Relaxed structures from a DFT study of interstitial Al in AlN (P63mc)

They can include metastable forms and reference structures, such as a clean host or a free molecule. Learned potentials proposed many of the starting structures, and made any amorphous part.

A periodic cell (Al151N150, charge +3), relaxed in DD-r2SCAN (23.6% exact exchange):
301
Lattice="15.468 0 0 -7.734 13.3956 0 0 0 14.8518" pbc="T T T"
Al -0.003 1.791 0.001
Al 12.371 1.785 -0.001
Al 10.835 4.445 0.002
Al -1.545 4.461 0.001
Al 6.172 12.52 0.002
Al 9.416 9.01 1.603
N 7.726 4.356 1.843
N -4.529 9.889 1.783
N 4.541 9.872 1.843
N -0.002 1.78 1.892
N 3.089 1.779 1.889
N 6.179 1.766 1.884
N 9.284 1.773 1.886
N 12.372 1.786 1.892
N -1.554 4.468 1.892
N 1.543 4.464 1.889
N 4.643 4.465 1.889
N 10.808 4.487 1.898
N -0.009 7.145 1.889
N 3.094 7.148 1.889
N -3.123 7.153 1.891
N 6.211 7.159 1.903
N 9.183 7.188 1.926
N 7.722 9.718 1.926
N -1.539 9.824 1.886
N 1.525 9.828 1.884
N -6.195 12.474 1.891
N -3.09 12.511 1.886
N -0.003 12.502 1.884
N 3.083 12.513 1.886
N 6.195 12.476 1.898
Al 7.679 6.062 2.319
Al 5.995 8.979 2.319
Al 1.542 0.89 2.474
Al 4.635 0.889 2.478
Al 7.732 0.884 2.47
Al 10.827 0.894 2.477
Al 13.922 0.894 2.476
Al 6.156 3.523 2.469
Al 9.299 3.533 2.472
Al -0.004 3.571 2.475
Al 3.081 3.565 2.471
Al 12.375 3.574 2.476
Al 1.534 6.245 2.471
Al 4.61 6.235 2.482
Al -1.552 6.25 2.474
Al 10.828 6.258 2.511
Al -3.067 8.935 2.476
Al -0.007 8.929 2.478
Al 3.035 8.93 2.469
Al -4.624 11.632 2.476
Al -1.544 11.612 2.471
Al 1.538 11.614 2.47
Al 4.615 11.646 2.472
Al 7.739 11.607 2.511
Al 7.973 8.176 3.382
N 7.767 6.388 4.263
N 6.321 8.892 4.263
N 1.548 0.892 4.364
N 4.641 0.895 4.367
N 7.735 0.899 4.36
N 10.828 0.895 4.367
N 13.921 0.895 4.365
N 0 3.573 4.364
N 3.095 3.574 4.361
N 6.198 3.598 4.356
N 9.279 3.593 4.36
N 12.375 3.573 4.365
N 10.84 6.248 4.39
N -1.548 6.254 4.364
N 1.548 6.253 4.361
N 4.642 6.253 4.367
N -3.114 8.93 4.361
N 0.001 8.931 4.367
N 3.121 8.928 4.356
N -4.652 11.593 4.361
N -1.55 11.609 4.361
N 1.552 11.609 4.36
N 4.657 11.599 4.36
N 7.736 11.623 4.39
N 9.206 8.888 4.499
Al 7.742 4.469 4.941
Al 4.647 9.83 4.941
Al 0 12.504 4.945
Al 0.001 1.791 4.953
Al 3.093 1.789 4.951
Al 6.191 1.787 4.95
Al 9.279 1.785 4.952
Al 12.376 1.788 4.953
Al -1.543 4.465 4.953
Al 1.544 4.465 4.951
Al 4.63 4.455 4.957
Al 10.845 4.45 4.968
Al -3.07 7.148 4.971
Al 0.001 7.144 4.951
Al 3.079 7.142 4.957
Al 6.134 7.115 5.011
Al -4.656 9.816 4.954
Al -1.55 9.827 4.953
Al 1.549 9.828 4.95
Al -6.173 12.523 4.971
Al -3.093 12.5 4.953
Al 3.091 12.503 4.952
Al 6.182 12.527 4.968
Al 9.391 7.1 5.122
Al 7.75 9.943 5.122
N 0.001 1.786 6.842
N 3.093 1.789 6.838
N 6.19 1.796 6.835
N 9.28 1.795 6.837
N 12.375 1.788 6.84
N -1.547 4.467 6.842
N 1.549 4.467 6.838
N 4.643 4.472 6.84
N 7.736 4.499 6.82
N 0.002 7.144 6.838
N 3.1 7.145 6.84
N -1.552 9.821 6.841
N 1.556 9.822 6.835
N 4.67 9.809 6.82
N -3.099 12.501 6.841
N 0.002 12.504 6.832
N 3.101 12.499 6.837
N 10.83 4.47 6.854
N -3.097 7.145 6.859
N 9.289 7.129 6.943
N 6.198 7.151 6.862
N -4.654 9.817 6.851
N 7.724 9.84 6.943
N -6.189 12.5 6.859
N 6.191 12.504 6.854
Al 1.549 0.903 7.432
Al 4.64 0.897 7.42
Al 7.735 0.894 7.421
Al 10.829 0.895 7.424
Al 13.921 0.903 7.433
Al 0.001 3.574 7.427
Al 3.09 3.572 7.427
Al 6.187 3.576 7.424
Al 9.283 3.575 7.43
Al 12.382 3.568 7.434
Al -1.538 6.25 7.432
Al 1.545 6.25 7.427
Al 4.629 6.245 7.447
Al -3.093 8.934 7.442
Al 0.003 8.93 7.42
Al 3.096 8.93 7.424
Al -4.638 11.609 7.442
Al -1.544 11.612 7.42
Al 1.547 11.611 7.421
Al 4.643 11.611 7.43
Al 7.731 6.246 7.494
Al 10.856 6.233 7.491
Al 6.18 8.932 7.494
Al 9.29 8.937 7.493
Al 7.732 11.644 7.491
N 1.546 0.896 9.32
N 4.64 0.897 9.308
N 7.734 0.894 9.308
N 10.828 0.894 9.312
N 13.921 0.894 9.321
N 0 3.573 9.317
N 3.094 3.575 9.315
N 6.191 3.578 9.313
N 9.276 3.577 9.319
N 12.374 3.573 9.321
N -1.545 6.251 9.32
N 1.548 6.252 9.315
N 4.643 6.253 9.327
N -3.098 8.933 9.337
N 0.003 8.929 9.308
N 3.1 8.932 9.313
N -4.642 11.606 9.337
N -1.544 11.612 9.307
N 1.547 11.611 9.308
N 4.642 11.605 9.319
N 7.731 6.253 9.37
N 10.828 6.25 9.367
N 6.187 8.928 9.37
N 9.281 8.932 9.38
N 7.732 11.612 9.367
Al -0.001 1.79 9.904
Al 3.094 1.789 9.898
Al 6.188 1.784 9.89
Al 9.28 1.782 9.894
Al 12.373 1.786 9.902
Al -1.544 4.464 9.904
Al 1.545 4.465 9.9
Al 4.637 4.461 9.901
Al 7.732 4.452 9.92
Al 10.831 4.453 9.915
Al -3.08 7.142 9.913
Al 0.002 7.145 9.898
Al 3.087 7.145 9.901
Al 6.175 7.138 9.937
Al 9.285 7.143 9.947
Al -4.632 9.829 9.934
Al -1.536 9.83 9.89
Al 1.545 9.827 9.89
Al 4.627 9.83 9.92
Al 7.734 9.829 9.947
Al -6.183 12.517 9.913
Al -3.083 12.51 9.89
Al 0.002 12.505 9.893
Al 3.088 12.505 9.894
Al 6.177 12.513 9.915
N -0.003 1.787 11.796
N 3.092 1.786 11.79
N 6.188 1.784 11.78
N 9.28 1.783 11.785
N 12.372 1.786 11.794
N -1.549 4.463 11.796
N 1.544 4.464 11.792
N 4.635 4.463 11.792
N 7.732 4.456 11.81
N 10.827 4.46 11.803
N -3.09 7.137 11.8
N -0.002 7.144 11.79
N 3.088 7.142 11.792
N 6.177 7.14 11.828
N -1.536 9.83 11.778
N 1.544 9.827 11.78
N 4.63 9.828 11.81
N -6.192 12.511 11.8
N -3.083 12.51 11.778
N 0.001 12.504 11.785
N 3.09 12.505 11.785
N 6.182 12.506 11.803
N 9.276 7.152 11.87
N -4.639 9.825 11.851
N 7.737 9.817 11.87
Al -3.056 8.921 12.35
Al -4.631 11.649 12.35
Al 1.544 0.906 12.378
Al 4.641 0.898 12.364
Al 7.733 0.891 12.366
Al 10.826 0.893 12.369
Al 13.918 0.902 12.379
Al -0.002 3.572 12.376
Al 3.085 3.569 12.373
Al 6.172 3.557 12.364
Al 9.288 3.556 12.37
Al 12.379 3.567 12.379
Al -1.538 6.244 12.378
Al 1.539 6.247 12.373
Al 4.618 6.239 12.378
Al 7.715 6.23 12.374
Al 10.847 6.236 12.375
Al 0.004 8.93 12.364
Al 3.072 8.926 12.364
Al 6.158 8.926 12.374
Al 9.293 8.938 12.401
Al -1.541 11.614 12.365
Al 1.544 11.611 12.366
Al 4.629 11.625 12.37
Al 7.729 11.636 12.375
N -3.041 8.914 14.232
N -4.629 11.665 14.232
N 1.541 0.895 14.271
N 4.638 0.903 14.256
N 7.732 0.893 14.261
N 10.828 0.894 14.261
N 13.919 0.895 14.273
N -0.004 3.571 14.269
N 3.084 3.57 14.266
N 6.165 3.555 14.254
N 9.29 3.561 14.261
N 12.374 3.571 14.273
N -1.549 6.246 14.271
N 1.539 6.246 14.266
N 4.625 6.243 14.278
N 7.705 6.218 14.29
N 10.83 6.242 14.281
N 0.006 8.925 14.256
N 3.067 8.921 14.254
N 6.143 8.923 14.29
N -1.549 11.609 14.262
N 1.545 11.609 14.261
N 4.634 11.624 14.261
N 7.727 11.617 14.281
N 9.302 8.944 14.459
Al -4.475 9.92 14.728
Al 3.09 1.787 14.847
Al 6.182 1.773 14.843
Al 9.282 1.771 14.844
Al 4.625 4.45 14.844
Al 7.721 4.391 14.798
Al 1.539 4.462 14.849
Al 9.265 7.045 14.773
Al -3.079 7.14 14.849
Al -0.002 7.142 14.847
Al 3.072 7.14 14.844
Al 6.155 7.127 14.82
Al -1.512 9.827 14.846
Al 1.531 9.827 14.843
Al 4.569 9.851 14.797
Al 7.639 9.86 14.773
Al -6.184 12.519 14.849
Al -3.074 12.532 14.846
Al 0 12.504 14.844
Al 3.08 12.513 14.844

A periodic cell (Al151N150, charge +1), relaxed in DD-r2SCAN (23.6% exact exchange):
301
Lattice="15.468 0 0 -7.734 13.3956 0 0 0 14.8518" pbc="T T T"
Al -3.089 7.132 -0.001
Al -0.001 7.128 0.002
Al 3.086 7.132 -0.001
Al -1.546 9.818 -0.001
Al 1.543 9.818 -0.001
Al -0.001 0.235 1.359
N 3.118 1.802 1.894
N 6.196 1.796 1.89
N 9.269 1.796 1.89
N 12.347 1.802 1.894
N -1.537 4.436 1.9
N 1.534 4.436 1.9
N 4.644 4.473 1.891
N 7.733 4.473 1.89
N 10.822 4.473 1.891
N -3.094 7.144 1.891
N -0.001 7.137 1.893
N 3.091 7.144 1.891
N 6.186 7.147 1.889
N 9.279 7.147 1.889
N -4.657 9.845 1.889
N -1.55 9.825 1.889
N 1.547 9.825 1.889
N 4.654 9.845 1.889
N 7.733 9.816 1.888
N -3.11 12.514 1.889
N -0.001 12.505 1.89
N 3.108 12.514 1.889
N -6.258 12.592 1.941
N 6.256 12.592 1.941
N -0.001 1.702 2.427
Al 4.672 0.904 2.479
Al 7.733 0.895 2.473
Al 10.793 0.904 2.479
Al -0.001 3.568 2.55
Al 3.108 3.595 2.486
Al 6.191 3.581 2.475
Al 9.274 3.581 2.475
Al 12.357 3.595 2.486
Al -1.546 6.243 2.474
Al 1.544 6.243 2.474
Al 4.64 6.257 2.474
Al 7.733 6.254 2.475
Al 10.826 6.257 2.474
Al -3.096 8.934 2.469
Al -0.001 8.927 2.472
Al 3.093 8.934 2.469
Al 6.179 8.918 2.476
Al 9.286 8.918 2.476
Al -4.647 11.623 2.472
Al -1.55 11.609 2.47
Al 1.547 11.609 2.47
Al 4.644 11.623 2.472
Al 7.733 11.494 2.609
Al 1.733 0.992 2.763
Al 13.732 0.992 2.763
N 4.649 0.901 4.374
N 7.733 0.892 4.361
N 10.816 0.901 4.374
N -0.001 3.613 4.438
N 3.096 3.571 4.383
N 6.188 3.577 4.365
N 9.277 3.577 4.365
N 12.369 3.571 4.383
N -1.553 6.255 4.365
N 1.55 6.255 4.365
N 4.64 6.258 4.363
N 7.733 6.257 4.365
N 10.825 6.258 4.363
N -3.097 8.935 4.359
N -0.001 8.931 4.362
N 3.095 8.935 4.359
N 6.189 8.935 4.366
N 9.277 8.935 4.366
N -4.65 11.614 4.363
N -1.55 11.611 4.359
N 1.548 11.611 4.359
N 4.647 11.614 4.362
N 7.733 11.605 4.445
N 1.623 0.886 4.564
N 13.843 0.886 4.564
Al -3.096 7.15 4.949
Al -0.001 7.145 4.949
Al 3.093 7.15 4.949
Al -1.547 9.824 4.946
Al 1.544 9.824 4.946
Al -0.001 12.502 4.947
Al -0.001 1.803 4.958
Al 6.2 1.793 4.952
Al 9.265 1.793 4.952
Al -1.556 4.483 4.981
Al 1.553 4.483 4.981
Al 4.649 4.477 4.954
Al 7.733 4.472 4.952
Al 10.817 4.477 4.954
Al 6.185 7.143 4.952
Al 9.28 7.143 4.952
Al -4.638 9.82 4.95
Al 4.635 9.82 4.95
Al 7.733 9.794 4.993
Al -6.166 12.481 5.037
Al -3.089 12.504 4.951
Al 3.086 12.504 4.951
Al 6.163 12.481 5.037
Al 3.158 1.816 5.055
Al 12.307 1.816 5.055
N 6.194 1.791 6.838
N 9.271 1.791 6.838
N 4.648 4.475 6.839
N 7.733 4.47 6.841
N 10.817 4.475 6.839
N -3.096 7.147 6.839
N -0.001 7.146 6.839
N 3.093 7.147 6.839
N 6.186 7.146 6.839
N 9.279 7.146 6.839
N -4.639 9.821 6.838
N -1.547 9.823 6.837
N 1.544 9.823 6.837
N 4.636 9.821 6.838
N -3.091 12.501 6.837
N -0.001 12.503 6.837
N 3.088 12.501 6.837
N -0.001 1.79 6.868
N 3.122 1.803 6.913
N 12.343 1.803 6.913
N -1.556 4.474 6.863
N 1.553 4.474 6.863
N 7.733 9.809 6.863
N -6.182 12.487 6.901
N 6.18 12.487 6.901
Al 1.551 0.9 7.434
Al 4.668 0.886 7.44
Al 7.733 0.893 7.427
Al 10.797 0.886 7.44
Al 13.915 0.9 7.434
Al -0.001 3.58 7.431
Al 3.105 3.601 7.444
Al 6.19 3.577 7.428
Al 9.275 3.577 7.428
Al 12.36 3.601 7.444
Al -1.548 6.262 7.433
Al 1.546 6.262 7.433
Al 4.64 6.258 7.428
Al 7.733 6.254 7.427
Al 10.825 6.258 7.428
Al -3.09 8.929 7.427
Al -0.001 8.93 7.426
Al 3.087 8.929 7.427
Al 6.176 8.923 7.433
Al 9.289 8.923 7.433
Al -4.621 11.597 7.442
Al -1.543 11.606 7.425
Al 1.54 11.606 7.425
Al 4.618 11.597 7.442
Al 7.733 11.59 7.451
N 1.554 0.894 9.335
N 4.667 0.881 9.311
N 7.733 0.89 9.315
N 10.798 0.881 9.311
N 13.911 0.894 9.335
N -0.001 3.576 9.328
N 3.102 3.598 9.314
N 6.188 3.574 9.317
N 9.278 3.574 9.317
N 12.364 3.598 9.314
N -1.546 6.258 9.321
N 1.544 6.258 9.321
N 4.639 6.257 9.317
N 7.733 6.254 9.317
N 10.826 6.257 9.317
N -3.089 8.927 9.317
N -0.001 8.929 9.318
N 3.087 8.927 9.317
N 6.177 8.925 9.316
N 9.288 8.925 9.316
N -4.62 11.597 9.318
N -1.542 11.604 9.315
N 1.54 11.604 9.315
N 4.617 11.597 9.318
N 7.733 11.591 9.323
Al 3.131 1.805 9.844
Al 12.335 1.805 9.844
Al -0.001 1.791 9.886
Al 6.196 1.789 9.905
Al 9.269 1.789 9.905
Al -1.554 4.474 9.896
Al 1.551 4.474 9.896
Al 4.648 4.475 9.907
Al 7.733 4.468 9.902
Al 10.817 4.475 9.907
Al -3.094 7.144 9.906
Al -0.001 7.146 9.908
Al 3.091 7.144 9.906
Al 6.185 7.142 9.904
Al 9.28 7.142 9.904
Al -4.633 9.813 9.904
Al -1.545 9.82 9.904
Al 1.542 9.82 9.904
Al 4.63 9.813 9.904
Al 7.733 9.8 9.889
Al -6.176 12.48 9.861
Al -3.081 12.499 9.904
Al -0.001 12.501 9.902
Al 3.078 12.499 9.904
Al 6.173 12.48 9.861
N 3.159 1.819 11.705
N 12.306 1.819 11.705
N -6.174 12.468 11.74
N 6.171 12.468 11.74
N -0.001 1.771 11.808
N 6.199 1.792 11.792
N 9.266 1.792 11.792
N -1.555 4.464 11.785
N 1.553 4.464 11.785
N 4.649 4.475 11.794
N 7.733 4.47 11.791
N 10.816 4.475 11.794
N -3.092 7.14 11.798
N -0.001 7.138 11.801
N 3.089 7.14 11.798
N 6.185 7.141 11.793
N 9.28 7.141 11.793
N -4.635 9.811 11.794
N -1.546 9.82 11.796
N 1.544 9.82 11.796
N 4.632 9.811 11.794
N 7.733 9.793 11.768
N -3.087 12.504 11.793
N -0.001 12.501 11.795
N 3.084 12.504 11.793
Al 1.642 0.883 12.19
Al 13.823 0.883 12.19
Al -0.001 3.595 12.337
Al 7.733 11.582 12.291
Al 4.656 0.901 12.366
Al 7.733 0.892 12.378
Al 10.809 0.901 12.366
Al 3.107 3.574 12.36
Al 6.191 3.576 12.376
Al 9.274 3.576 12.376
Al 12.358 3.574 12.36
Al -1.549 6.245 12.383
Al 1.546 6.245 12.383
Al 4.64 6.253 12.379
Al 7.733 6.252 12.376
Al 10.825 6.253 12.379
Al -3.089 8.923 12.381
Al -0.001 8.924 12.38
Al 3.087 8.923 12.381
Al 6.184 8.923 12.372
Al 9.281 8.923 12.372
Al -4.625 11.596 12.354
Al -1.543 11.606 12.379
Al 1.541 11.606 12.379
Al 4.622 11.596 12.354
N 1.733 0.903 14.017
N 13.733 0.902 14.017
N -0.001 3.502 14.239
N 7.733 11.563 14.176
N 4.671 0.897 14.264
N 7.733 0.891 14.268
N 10.794 0.897 14.264
Al -0.001 1.614 14.293
N 3.106 3.575 14.26
N 6.19 3.578 14.269
N 9.275 3.578 14.269
N 12.36 3.575 14.26
N -1.543 6.221 14.277
N 1.54 6.221 14.277
N 4.639 6.254 14.27
N 7.733 6.255 14.268
N 10.826 6.254 14.27
N -3.094 8.923 14.274
N -0.001 8.918 14.272
N 3.091 8.923 14.274
N 6.184 8.927 14.266
N 9.281 8.927 14.266
N -4.639 11.605 14.258
N -1.548 11.605 14.272
N 1.545 11.605 14.271
N 4.636 11.605 14.258
Al -6.193 12.549 14.657
Al 6.191 12.549 14.657
Al 3.126 1.793 14.818
Al 6.2 1.793 14.848
Al 9.265 1.793 14.848
Al 12.339 1.793 14.818
Al 4.644 4.471 14.847
Al 7.733 4.472 14.85
Al 10.821 4.471 14.847
Al 6.185 7.143 14.848
Al 9.28 7.143 14.848
Al -4.643 9.821 14.843
Al 4.64 9.821 14.843
Al 7.733 9.816 14.827
Al -3.091 12.509 14.84
Al -0.001 12.502 14.849
Al 3.088 12.509 14.84
Al -1.538 4.419 14.85
Al 1.536 4.419 14.85

A periodic cell (Al151N150, net moment 1 μB), relaxed in DD-r2SCAN (23.6% exact exchange):
301
Lattice="15.468 0 0 -7.734 13.3956 0 0 0 14.8518" pbc="T T T"
Al 7.733 4.467 0
Al -3.092 7.14 0
Al 3.091 7.14 0
Al -1.549 9.823 0.001
Al 1.548 9.823 0.001
Al -0.001 12.503 0.001
Al -0.001 0.411 1.391
N 3.121 1.794 1.912
N 6.2 1.796 1.89
N 9.266 1.796 1.89
N 12.345 1.794 1.912
N -1.529 4.422 1.894
N 1.527 4.422 1.894
N 4.641 4.471 1.893
N 7.733 4.474 1.892
N 10.825 4.471 1.893
N -3.092 7.141 1.891
N -0.001 7.134 1.891
N 3.09 7.141 1.891
N 6.188 7.15 1.891
N 9.279 7.15 1.891
N -4.655 9.846 1.891
N -1.549 9.823 1.892
N 1.547 9.823 1.892
N 4.654 9.846 1.891
N 7.733 9.838 1.887
N -3.104 12.513 1.895
N -0.001 12.503 1.893
N 3.103 12.513 1.895
N -6.239 12.616 1.968
N 6.238 12.616 1.968
Al 4.679 0.903 2.482
Al 7.733 0.894 2.474
Al 10.788 0.903 2.482
Al 3.102 3.585 2.487
Al 6.19 3.58 2.475
Al 9.276 3.58 2.475
Al 12.364 3.585 2.487
Al -1.542 6.23 2.471
Al 1.541 6.23 2.471
Al 4.64 6.256 2.472
Al 7.733 6.255 2.475
Al 10.827 6.256 2.472
Al -3.096 8.932 2.469
Al -0.001 8.923 2.472
Al 3.095 8.932 2.469
Al 6.184 8.928 2.474
Al 9.282 8.928 2.474
Al -4.648 11.627 2.478
Al -1.549 11.608 2.473
Al 1.548 11.608 2.473
Al 4.646 11.628 2.478
Al -0.001 3.515 2.551
Al 7.733 11.547 2.584
Al 1.779 0.942 2.829
Al 13.687 0.942 2.829
N -0.001 1.63 2.772
N 4.668 0.898 4.378
N 7.733 0.89 4.364
N 10.799 0.898 4.378
N 3.102 3.57 4.387
N 6.191 3.577 4.367
N 9.275 3.577 4.367
N 12.365 3.57 4.387
N -1.556 6.256 4.362
N 1.554 6.256 4.362
N 4.643 6.257 4.362
N 7.733 6.256 4.365
N 10.824 6.257 4.362
N -3.094 8.93 4.359
N -0.001 8.928 4.362
N 3.092 8.93 4.359
N 6.189 8.933 4.366
N 9.278 8.933 4.366
N -4.636 11.598 4.371
N -1.546 11.608 4.363
N 1.545 11.608 4.363
N 4.634 11.598 4.371
N 7.733 11.608 4.438
N -0.001 3.642 4.451
N 1.69 0.854 4.633
N 13.777 0.854 4.633
Al -0.001 1.775 4.848
Al -3.095 7.147 4.946
Al -0.001 7.14 4.943
Al 3.093 7.147 4.946
Al -1.546 9.821 4.947
Al 1.545 9.821 4.947
Al 6.207 1.792 4.957
Al 9.26 1.792 4.957
Al -1.555 4.482 4.981
Al 1.554 4.482 4.981
Al 4.65 4.478 4.953
Al 7.733 4.472 4.954
Al 10.816 4.478 4.953
Al 6.187 7.144 4.951
Al 9.28 7.144 4.951
Al -4.633 9.813 4.951
Al 4.631 9.813 4.951
Al 7.733 9.8 4.983
Al -6.155 12.459 5.05
Al -3.086 12.502 4.956
Al -0.001 12.5 4.95
Al 3.085 12.502 4.956
Al 6.153 12.459 5.05
Al 3.186 1.818 5.074
Al 12.281 1.818 5.074
N -0.001 1.786 6.824
N 6.199 1.791 6.844
N 9.268 1.791 6.844
N 4.654 4.477 6.839
N 7.733 4.469 6.843
N 10.813 4.477 6.839
N -3.097 7.147 6.838
N -0.001 7.147 6.835
N 3.095 7.147 6.838
N 6.187 7.143 6.838
N 9.279 7.143 6.838
N -4.635 9.815 6.839
N -1.546 9.822 6.839
N 1.545 9.822 6.839
N 4.634 9.815 6.839
N -3.087 12.5 6.843
N -0.001 12.503 6.842
N 3.086 12.5 6.843
N 3.141 1.809 6.927
N 12.325 1.809 6.927
N -1.563 4.478 6.863
N 1.562 4.478 6.863
N 7.733 9.802 6.858
N -6.18 12.467 6.91
N 6.179 12.467 6.91
Al 1.548 0.9 7.394
Al 7.733 0.892 7.436
Al 13.918 0.9 7.394
Al -0.001 3.568 7.397
Al 3.111 3.602 7.445
Al 6.191 3.576 7.432
Al 9.276 3.576 7.432
Al 12.356 3.602 7.445
Al -1.548 6.262 7.428
Al 1.546 6.262 7.428
Al 4.641 6.257 7.428
Al 7.733 6.253 7.428
Al 10.825 6.257 7.428
Al -3.089 8.927 7.43
Al -0.001 8.929 7.427
Al 3.088 8.927 7.43
Al 6.177 8.921 7.43
Al 9.29 8.921 7.43
Al -4.618 11.592 7.445
Al -1.542 11.605 7.431
Al 1.541 11.605 7.431
Al 4.616 11.592 7.445
Al 4.673 0.884 7.451
Al 10.794 0.884 7.451
Al 7.733 11.582 7.453
N 1.555 0.894 9.301
N 4.669 0.879 9.32
N 7.733 0.89 9.324
N 10.798 0.879 9.32
N 13.912 0.894 9.301
N -0.001 3.584 9.299
N 3.107 3.597 9.312
N 6.189 3.572 9.321
N 9.278 3.572 9.321
N 12.359 3.597 9.312
N -1.547 6.268 9.313
N 1.546 6.268 9.313
N 4.64 6.255 9.318
N 7.733 6.252 9.318
N 10.827 6.255 9.318
N -3.09 8.929 9.32
N -0.001 8.932 9.319
N 3.089 8.929 9.32
N 6.175 8.922 9.313
N 9.291 8.922 9.313
N -4.616 11.595 9.319
N -1.542 11.605 9.322
N 1.541 11.605 9.322
N 4.615 11.595 9.319
N 7.733 11.584 9.319
Al -0.001 1.792 9.85
Al 3.12 1.8 9.839
Al 12.346 1.8 9.839
Al -6.178 12.487 9.847
Al 6.176 12.487 9.847
Al 6.194 1.787 9.914
Al 9.272 1.787 9.914
Al -1.555 4.478 9.872
Al 1.554 4.478 9.872
Al 4.647 4.473 9.91
Al 7.733 4.466 9.906
Al 10.819 4.473 9.91
Al -3.094 7.146 9.907
Al -0.001 7.148 9.906
Al 3.092 7.146 9.907
Al 6.185 7.141 9.905
Al 9.282 7.141 9.905
Al -4.635 9.816 9.909
Al -1.545 9.821 9.908
Al 1.544 9.821 9.908
Al 4.634 9.816 9.909
Al 7.733 9.796 9.883
Al -3.084 12.498 9.914
Al -0.001 12.501 9.91
Al 3.083 12.498 9.914
N 3.144 1.814 11.704
N 12.323 1.814 11.704
N -6.181 12.473 11.72
N 6.179 12.473 11.72
N -0.001 1.793 11.75
N 6.195 1.789 11.8
N 9.271 1.789 11.8
N -1.568 4.48 11.752
N 1.566 4.48 11.752
N 4.649 4.472 11.797
N 7.733 4.466 11.795
N 10.818 4.472 11.797
N -3.095 7.147 11.798
N -0.001 7.143 11.798
N 3.094 7.147 11.798
N 6.185 7.137 11.794
N 9.282 7.137 11.794
N -4.64 9.818 11.799
N -1.547 9.823 11.8
N 1.546 9.823 11.8
N 4.639 9.818 11.799
N 7.733 9.778 11.753
N -3.093 12.503 11.803
N -0.001 12.5 11.802
N 3.092 12.503 11.803
Al 1.608 0.886 12.198
Al 13.858 0.886 12.198
Al -0.001 3.615 12.276
Al 7.733 11.575 12.272
Al 4.64 0.903 12.372
Al 7.733 0.892 12.384
Al 10.827 0.903 12.372
Al 3.098 3.57 12.354
Al 6.189 3.574 12.381
Al 9.278 3.574 12.381
Al 12.369 3.57 12.354
Al -1.55 6.248 12.379
Al 1.549 6.248 12.379
Al 7.733 6.25 12.378
Al 4.639 6.251 12.381
Al 10.827 6.251 12.381
Al -3.094 8.93 12.385
Al -0.001 8.928 12.383
Al 3.093 8.93 12.385
Al 6.187 8.921 12.373
Al 9.28 8.921 12.373
Al -4.647 11.609 12.369
Al -1.549 11.609 12.386
Al 1.547 11.609 12.386
Al 4.645 11.609 12.369
N 1.691 0.897 14.016
N 13.776 0.897 14.016
N -0.001 3.619 14.137
N 7.733 11.513 14.134
N 4.653 0.902 14.271
N 7.733 0.892 14.273
N 10.813 0.902 14.271
N 3.096 3.571 14.258
N 6.188 3.576 14.272
N 9.278 3.576 14.272
N 12.37 3.571 14.258
N -1.55 6.241 14.273
N 1.549 6.241 14.273
N 4.639 6.249 14.272
N 10.828 6.249 14.272
N 7.733 6.25 14.27
N -3.1 8.933 14.277
N -0.001 8.927 14.274
N 3.098 8.933 14.277
N 6.183 8.915 14.267
N 9.283 8.915 14.267
N -4.669 11.62 14.273
N -1.554 11.611 14.277
N 1.553 11.611 14.277
N 4.667 11.62 14.273
Al -0.001 1.751 14.385
Al -6.264 12.556 14.7
Al 6.263 12.556 14.7
Al 3.084 1.782 14.829
Al 6.191 1.79 14.849
Al 9.275 1.79 14.849
Al 12.383 1.782 14.829
Al -1.531 4.434 14.837
Al 1.53 4.434 14.837
Al 4.635 4.463 14.847
Al 10.832 4.463 14.847
Al -0.001 7.133 14.85
Al 6.184 7.137 14.85
Al 9.283 7.137 14.85
Al -4.653 9.833 14.845
Al 4.652 9.833 14.845
Al 7.733 9.806 14.822
Al -3.111 12.512 14.845
Al 3.109 12.512 14.845
